Relaxed crystal structures

Sc2V3Si4 (P41212), relaxed in r2SCAN:
{"group": "P4_12_12", "cell": {"a": 6.604, "c": 12.227}, "sites": [["Sc", "8b", 0.0021, 0.3375, 0.2197], ["V", "4a", 0.1689, 0.1689, 0], ["V", "8b", 0.0085, 0.8433, 0.1236], ["Si", "8b", 0.0407, 0.294, 0.8141], ["Si", "8b", 0.1297, 0.7965, 0.9303]]}

ScOs2Si2 (I4/mmm), relaxed in r2SCAN:
{"group": "I4/mmm", "cell": {"a": 4.116, "c": 9.363}, "sites": [["Sc", "2a", 0, 0, 0], ["Os", "4d", 0, 0.5, 0.25], ["Si", "4e", 0, 0, 0.374]]}

ScRu3Si2 (P6/mmm), relaxed in r2SCAN:
{"group": "P6/mmm", "cell": {"a": 5.412, "c": 3.641}, "sites": [["Sc", "1a", 0, 0, 0], ["Ru", "3g", 0.5, 0, 0.5], ["Si", "2c", "1/3", "2/3", 0]]}

Th5ScSi4 (P4/m), relaxed in r2SCAN:
{"group": "P4/m", "cell": {"a": 7.649, "c": 4.26}, "sites": [["Sc", "1a", 0, 0, 0], ["Th", "1c", 0.5, 0.5, 0], ["Th", "4k", 0.1806, 0.6801, 0.5], ["Si", "4j", 0.3799, 0.8886, 0]]}

Th2ScSi6 (P6/mmm), relaxed in r2SCAN:
{"group": "P6/mmm", "cell": {"a": 7.074, "c": 4.045}, "sites": [["Sc", "1a", 0, 0, 0], ["Th", "2c", "1/3", "2/3", 0], ["Si", "6k", 0.3293, 0, 0.5]]}

Th3ScSi6 (P6/mmm), relaxed in r2SCAN:
{"group": "P6/mmm", "cell": {"a": 7.967, "c": 4.071}, "sites": [["Sc", "1a", 0, 0, 0], ["Th", "3f", 0.5, 0, 0], ["Si", "6m", 0.1687, 0.3374, 0.5]]}

ScRu2Si2 (Pbcm), relaxed in r2SCAN:
{"group": "Pbcm", "cell": {"a": 7.642, "b": 7.328, "c": 5.22}, "sites": [["Sc", "4d", 0.7554, 0.4042, 0.25], ["Ru", "4c", 0.1146, 0.25, 0], ["Ru", "4d", 0.3834, 0.5114, 0.25], ["Si", "4c", 0.458, 0.25, 0], ["Si", "4d", 0.0816, 0.5516, 0.25]]}

ScRu2Si2 (Pbcm), no spin, relaxed in r2SCAN:
{"group": "Pbcm", "cell": {"a": 7.631, "b": 7.282, "c": 5.246}, "sites": [["Sc", "4d", 0.7552, 0.4043, 0.25], ["Ru", "4c", 0.112, 0.25, 0], ["Ru", "4d", 0.383, 0.5105, 0.25], ["Si", "4c", 0.4585, 0.25, 0], ["Si", "4d", 0.0805, 0.5497, 0.25]]}

ScRu2Si2 (P4/nmm), relaxed in r2SCAN:
{"group": "P4/nmm", "origin": 2, "cell": {"a": 4.131, "c": 9.232}, "sites": [["Sc", "2c", 0.25, 0.25, 0.7667], ["Ru", "2a", 0.75, 0.25, 0], ["Ru", "2c", 0.25, 0.25, 0.3747], ["Si", "2b", 0.75, 0.25, 0.5], ["Si", "2c", 0.25, 0.25, 0.1225]]}

ScRu2Si2 (I4/mmm), relaxed in PBEsol:
{"group": "I4/mmm", "cell": {"a": 4.091, "c": 9.244}, "sites": [["Sc", "2a", 0, 0, 0], ["Ru", "4d", 0, 0.5, 0.25], ["Si", "4e", 0, 0, 0.3716]]}

ScRu2Si2 (Pbcm), relaxed in PBEsol:
{"group": "Pbcm", "cell": {"a": 7.587, "b": 7.258, "c": 5.224}, "sites": [["Sc", "4d", 0.7549, 0.4036, 0.25], ["Ru", "4c", 0.1147, 0.25, 0], ["Ru", "4d", 0.3835, 0.5114, 0.25], ["Si", "4c", 0.4576, 0.25, 0], ["Si", "4d", 0.0799, 0.5504, 0.25]]}
